Relaxed point defects in Ni2Sn (P63/mmc)

Each is one defect in a periodic cell, named by the atoms that it adds and removes. Nearby atoms may have rearranged, and its site needn't be the most stable one. Unless it was free, the lattice is the bulk crystal's, which may come from another functional.

One interstitial B atom (BNi32Sn16), relaxed in r2SCAN with the lattice free:
49
Lattice="0.0086 -7.3668 -5.1844 -0.1474 -7.4803 5.3385 -8.433 -0.0269 -5.1337" pbc="T T T"
Ni -8.449 -7.254 -7.807
B -4.927 -8.071 -6.816
Sn -8.387 -12.386 -6.593
Ni -6.164 -6.535 -6.576
Sn -8.231 -4.965 -6.643
Sn -6.859 -8.97 -5.88
Ni -4.111 -7.392 -5.204
Ni -6.297 -3.836 -5.194
Ni -6.4 -11.344 -5.131
Ni -2.069 -8.693 -4.032
Sn -6.494 -6.175 -3.959
Sn -2.069 -6.16 -3.978
Sn -6.509 -13.612 -3.891
Ni -4.335 -12.301 -3.927
Ni -4.281 -5.051 -3.938
Sn -4.212 -2.529 -3.927
Sn -4.297 -9.825 -3.788
Sn -8.328 -2.355 -3.414
Sn -8.5 -9.846 -3.244
Ni -6.334 -8.527 -3.194
Ni -6.092 -1.107 -3.154
Ni -4.15 -7.351 -2.607
Ni -6.29 -3.799 -2.593
Ni -2.142 -3.627 -2.585
Ni -6.364 -11.168 -2.511
Ni -2.165 -11.032 -2.526
Sn -2.171 -1.165 -1.456
Sn -2.182 -8.492 -1.372
Ni -6.357 -6.508 -1.383
Ni -2.039 -5.98 -1.399
Ni -2.172 -13.471 -1.291
Sn -4.322 -5.033 -1.32
Sn -4.393 -12.285 -1.243
Ni -4.364 -9.756 -1.222
Ni -4.433 -2.501 -1.165
Ni -0.278 -2.62 -0.77
Sn -6.641 -8.877 -0.699
Ni -0.553 -10.143 -0.55
Ni -0.165 -7.264 -0.011
Ni -2.38 -3.712 -0.004
Ni -2.486 -11.267 0.137
Ni -4.353 -7.477 0.052
Ni -0.139 -4.675 1.052
Ni -0.202 -12.19 1.152
Ni -2.216 -8.703 1.243
Sn -2.141 -6.126 1.231
Ni -4.122 -7.103 2.52
Ni -0.18 -7.335 2.619
Ni -0.211 -7.407 5.23

One interstitial N atom (NNi48Sn24), relaxed in r2SCAN with the lattice free:
73
Lattice="-4.1887 -7.4025 5.3007 -8.4652 0.0541 -5.2937 4.2661 -7.4251 -5.2708" pbc="T T T"
Ni -4.283 -7.389 -7.998
Ni -6.292 -11.062 -7.907
Ni 0.035 -7.359 -7.869
Sn -4.275 -3.979 -6.908
Ni -4.246 -9.748 -6.654
Ni -6.118 -6.012 -6.659
Ni -2.593 -6.043 -6.679
Sn -1.925 -8.659 -6.612
Sn -6.455 -8.607 -6.638
N -4.363 -6.534 -6.374
Ni -6.314 -11.045 -5.301
Ni -8.43 -7.281 -5.272
Ni -6.328 -3.654 -5.267
Ni -2.133 -3.749 -5.295
Ni -3.863 -7.78 -5.165
Ni 0.11 -7.51 -5.226
Ni -4.314 -5.438 -4.845
Sn -8.381 -9.717 -4.182
Ni -8.39 -12.209 -3.984
Sn 0.152 -9.9 -4.001
Ni 2.281 -8.658 -3.978
Ni -6.191 -8.556 -4.033
Sn 2.127 -6.163 -3.997
Sn -8.249 -2.272 -4.006
Ni -5.896 -1.293 -3.988
Sn -6.31 -13.607 -3.943
Sn -4.113 -9.959 -3.931
Ni -0.008 -4.895 -3.949
Ni -8.531 -4.718 -3.901
Ni -4.095 -12.383 -3.802
Ni -1.957 -8.685 -3.831
Sn -2.107 -6.163 -3.846
Sn -6.464 -6.076 -3.824
Sn -4.189 -3.166 -3.714
Ni -6.155 -11.131 -2.715
Ni -2.058 -11.177 -2.619
Ni -8.42 -7.46 -2.578
Ni 0.068 -7.358 -2.615
Ni -4.231 -7.276 -2.631
Ni -6.452 -3.647 -2.551
Ni -1.965 -3.732 -2.536
Ni -0.121 -9.932 -1.481
Sn -6.169 -8.7 -1.416
Sn -10.54 -8.603 -1.361
Sn -2.077 -1.16 -1.365
Ni -2.117 -13.501 -1.317
Sn 0.084 -12.377 -1.273
Ni -4.109 -10.094 -1.291
Sn -2.153 -8.584 -1.274
Ni -6.385 -6.213 -1.26
Ni -10.506 -6.117 -1.297
Ni -2.054 -6.125 -1.25
Sn 0.105 -4.959 -1.252
Ni -4.107 -2.55 -1.292
Ni 0 -2.489 -1.3
Sn -4.378 -12.532 -1.21
Sn -4.231 -5.016 -1.171
Sn -8.436 -4.786 -1.242
Ni -8.349 -9.233 -0.466
Ni 0.069 -14.755 -0.024
Ni -2.072 -11.123 -0.014
Ni -4.19 -7.447 0.034
Ni -6.25 -3.736 0.047
Ni -2.047 -3.701 0.036
Ni -8.437 -7.019 0.085
Sn -4.342 -9.808 1.317
Ni -6.627 -8.727 1.294
Ni -2.121 -8.711 1.342
Sn -6.246 -6.243 1.357
Sn -2.055 -6.226 1.378
Ni -4.155 -4.924 1.431
Ni -2.259 -11.09 2.559
Ni -4.18 -7.414 2.648

One interstitial H atom (HNi48Sn24), relaxed in r2SCAN with the lattice free:
73
Lattice="-4.2372 -7.371 5.2259 -8.4943 0.0098 -5.2282 4.2554 -7.3828 -5.2278" pbc="T T T"
Ni -4.244 -7.389 -7.847
Ni -4.228 -9.869 -6.556
Sn -6.337 -8.588 -6.55
Ni -2.091 -6.134 -6.578
Sn -2.129 -8.6 -6.536
Ni -6.399 -6.136 -6.542
Sn -4.244 -4.951 -6.531
Ni -6.287 -11.021 -5.305
Ni -4.236 -7.393 -5.238
Ni 0.003 -7.392 -5.235
Ni -6.364 -3.732 -5.236
Ni -2.114 -3.721 -5.218
Sn -6.354 -13.765 -3.939
Ni -4.345 -12.326 -3.916
Ni -8.369 -12.248 -3.929
H -6.943 -11.477 -3.928
Sn 0.004 -9.872 -3.917
Sn -4.22 -9.842 -3.93
Sn -8.641 -9.745 -3.92
Ni -6.414 -8.68 -3.934
Ni -2.097 -8.61 -3.923
Ni 2.08 -8.57 -3.934
Sn -6.359 -6.215 -3.928
Sn -2.133 -6.159 -3.942
Sn 2.198 -6.125 -3.927
Ni 0.026 -4.997 -3.916
Ni -8.435 -4.915 -3.918
Ni -4.267 -4.94 -3.922
Sn -8.575 -2.467 -3.935
Sn -4.166 -2.49 -3.928
Ni -6.366 -1.454 -3.92
Ni -2.117 -11.075 -2.616
Ni -6.292 -11.013 -2.551
Ni -8.504 -7.358 -2.616
Ni -4.238 -7.397 -2.627
Ni 0.006 -7.397 -2.618
Ni -6.36 -3.733 -2.614
Ni -2.115 -3.722 -2.61
Ni 2.124 -3.711 -2.619
Ni -4.237 -0.042 -2.62
Ni -2.108 -13.584 -1.315
Sn -4.198 -12.297 -1.304
Sn -0.008 -12.303 -1.323
Ni -8.477 -9.868 -1.325
Ni -4.249 -9.831 -1.305
Ni 0.049 -9.845 -1.285
Sn -10.588 -8.598 -1.312
Sn -6.372 -8.593 -1.315
Sn -2.103 -8.644 -1.312
Ni -2.123 -6.199 -1.32
Ni -10.631 -6.132 -1.299
Ni -6.337 -6.141 -1.313
Sn -8.479 -4.943 -1.307
Sn -4.221 -4.919 -1.313
Sn -0.024 -4.922 -1.304
Ni -4.279 -2.461 -1.311
Ni 0.029 -2.464 -1.315
Sn -2.124 -1.278 -1.318
Ni -2.105 -11.082 -0.007
Ni -8.471 -7.412 -0.012
Ni -4.257 -7.369 -0.01
Ni -0.009 -7.372 -0.004
Ni -6.375 -3.693 0
Ni -2.138 -3.695 -0.017
Ni -0.011 -0.026 -0.008
Sn -4.268 -9.909 1.302
Ni -6.316 -8.559 1.297
Ni -2.264 -8.529 1.302
Sn -6.422 -6.112 1.301
Sn -2.101 -6.098 1.301
Ni -4.267 -4.948 1.295
Ni -4.258 -7.37 2.609
Ni -2.135 -3.695 2.592

One interstitial O atom (Ni48OSn24, net moment 1.1 μB), relaxed in r2SCAN with the lattice free:
73
Lattice="-4.2429 -7.4453 5.2283 -8.4914 -0.002 -5.2354 4.238 -7.4405 -5.2256" pbc="T T T"
O -4.573 -6.571 -9.176
Ni -4.243 -7.748 -7.726
Ni -6.37 -6.297 -6.553
Ni -2.162 -6.274 -6.588
Sn -4.269 -4.979 -6.552
Ni -4.239 -9.993 -6.518
Sn -6.404 -8.759 -6.544
Sn -2.098 -8.743 -6.536
Ni -6.321 -11.145 -5.24
Ni -0.004 -7.474 -5.241
Ni -4.24 -7.406 -5.217
Ni -6.368 -3.745 -5.241
Ni -2.161 -3.705 -5.234
Ni -8.374 -12.134 -3.951
Sn -2.133 -6.246 -3.953
Sn -6.206 -13.498 -3.929
Ni -4.079 -12.263 -3.891
Sn 0.054 -9.933 -3.891
Sn -8.483 -9.766 -3.903
Sn -4.229 -9.84 -3.93
Ni -2.058 -8.701 -3.934
Ni -6.335 -8.603 -3.94
Ni 2.128 -8.617 -3.932
Sn -6.321 -6.165 -3.934
Sn 1.878 -6.055 -3.938
Ni -8.484 -5.022 -3.896
Ni -4.199 -4.912 -3.932
Ni -0.193 -4.759 -3.866
Sn -8.488 -2.58 -3.947
Sn -4.355 -2.462 -3.915
Ni -6.424 -1.089 -3.94
Ni -6.328 -11.117 -2.616
Ni -2.098 -11.144 -2.608
Ni 0.005 -7.462 -2.619
Ni -8.49 -7.418 -2.609
Ni -4.229 -7.436 -2.615
Ni -6.371 -3.754 -2.62
Ni 2.126 -3.752 -2.622
Ni -2.179 -3.705 -2.614
Ni -4.249 -0.005 -2.619
Ni -0.019 -2.539 -1.392
Ni -2.177 -13.675 -1.333
Sn -4.295 -12.418 -1.281
Sn -0.023 -12.448 -1.327
Ni -8.428 -9.969 -1.295
Ni -4.236 -9.963 -1.332
Ni -0.04 -9.997 -1.261
Sn -10.578 -8.774 -1.34
Sn -6.341 -8.665 -1.32
Sn -2.123 -8.68 -1.319
Ni -10.648 -6.311 -1.274
Ni -6.396 -6.202 -1.319
Ni -2.087 -6.216 -1.337
Sn -8.533 -5.003 -1.287
Sn -4.238 -5.017 -1.326
Sn 0.026 -4.986 -1.273
Ni -4.24 -2.574 -1.293
Sn -2.157 -1.271 -1.327
Ni 0.017 -0.321 -0.149
Ni -2.147 -11.174 0.001
Ni -8.478 -7.456 -0.006
Ni -4.239 -7.426 -0.036
Ni 0.001 -7.424 -0.005
Ni -6.333 -3.732 -0.006
Ni -2.127 -3.748 -0.004
Sn -4.252 -9.804 1.259
Ni -6.458 -8.729 1.298
Ni -2.132 -8.608 1.294
Sn -6.352 -6.268 1.285
Sn -2.154 -6.17 1.307
Ni -4.285 -4.94 1.28
Ni -4.262 -7.41 2.576
Ni -2.133 -3.773 2.62

One interstitial F atom (FNi48Sn24, net moment 0.2 μB), relaxed in r2SCAN with the lattice free:
73
Lattice="-4.242 -7.3283 5.2394 -8.5894 0.0872 -5.2042 4.3871 -7.41 -5.2341" pbc="T T T"
Ni -6.295 -10.972 -7.807
Ni -4.22 -7.337 -7.834
Ni -6.763 -6.154 -6.8
Sn -2.005 -8.484 -6.652
Ni -4.119 -9.733 -6.491
Sn -6.299 -8.555 -6.474
Ni -2.243 -6.018 -6.493
Sn -4.567 -5.034 -6.515
Ni -6.42 -10.935 -5.245
Ni -4.14 -7.413 -5.203
Ni 0.123 -7.382 -5.236
Ni -6.437 -3.678 -5.207
Ni -1.745 -3.891 -4.927
Ni -1.937 -8.679 -4.055
Sn -6.354 -6.195 -4.093
Sn 2.335 -6.105 -4.097
Ni -6.349 -1.283 -4.07
Sn -6.217 -13.555 -3.886
Sn 0.182 -9.883 -3.867
Sn -4.087 -9.844 -3.882
Ni 2.267 -8.553 -3.886
Sn -2.058 -6.217 -3.879
Ni -4.199 -4.946 -3.944
Sn -8.586 -2.355 -3.87
Ni -4.015 -12.344 -3.827
Ni -8.28 -12.223 -3.825
Sn -8.498 -9.744 -3.837
Ni -6.254 -8.675 -3.835
Sn -4.191 -2.459 -3.849
Ni 0.152 -5.05 -3.699
Ni -8.375 -4.841 -3.729
Ni -5.98 -11.209 -2.798
Ni -1.966 -11.059 -2.632
Ni -10.599 -10.948 -2.594
Ni -0.038 -7.488 -2.64
Ni -8.528 -7.284 -2.607
Ni -4.237 -7.32 -2.615
Ni -6.385 -3.504 -2.623
Ni -4.234 -0.023 -2.637
Ni -2.163 -3.655 -2.499
Ni -2.039 -13.476 -1.463
Ni -6.497 -5.777 -1.547
Sn -2.148 -8.664 -1.403
Sn -10.818 -8.366 -1.407
Sn 0.066 -12.207 -1.278
Ni 0.07 -9.734 -1.255
Sn -6.418 -8.231 -1.294
Ni -2.123 -6.208 -1.276
Sn -4.218 -4.892 -1.295
Ni -0.064 -2.393 -1.272
Sn -2.188 -1.195 -1.309
Sn -4.153 -12.271 -1.209
F -7.112 -10.622 -1.234
Ni -4.396 -9.713 -1.238
Ni -8.817 -9.566 -1.18
Ni -10.818 -5.933 -1.249
Sn -8.668 -4.775 -1.163
Ni -4.343 -2.418 -1.227
Sn -0.081 -4.831 -1.136
Ni 0.147 -14.722 -0.007
Ni -2.037 -11.01 -0.017
Ni 0.034 -7.366 -0.028
Ni -8.513 -7.256 0.013
Ni -4.159 -7.342 0.004
Ni -6.388 -3.642 -0.009
Ni -2.144 -3.62 0.065
Ni -2.001 -8.529 1.187
Sn -6.32 -6.156 1.165
Ni -6.223 -8.651 1.259
Sn -2.009 -6.067 1.341
Ni -4.195 -4.939 1.324
Sn -4.076 -9.854 1.371
Ni -4.279 -7.304 2.594
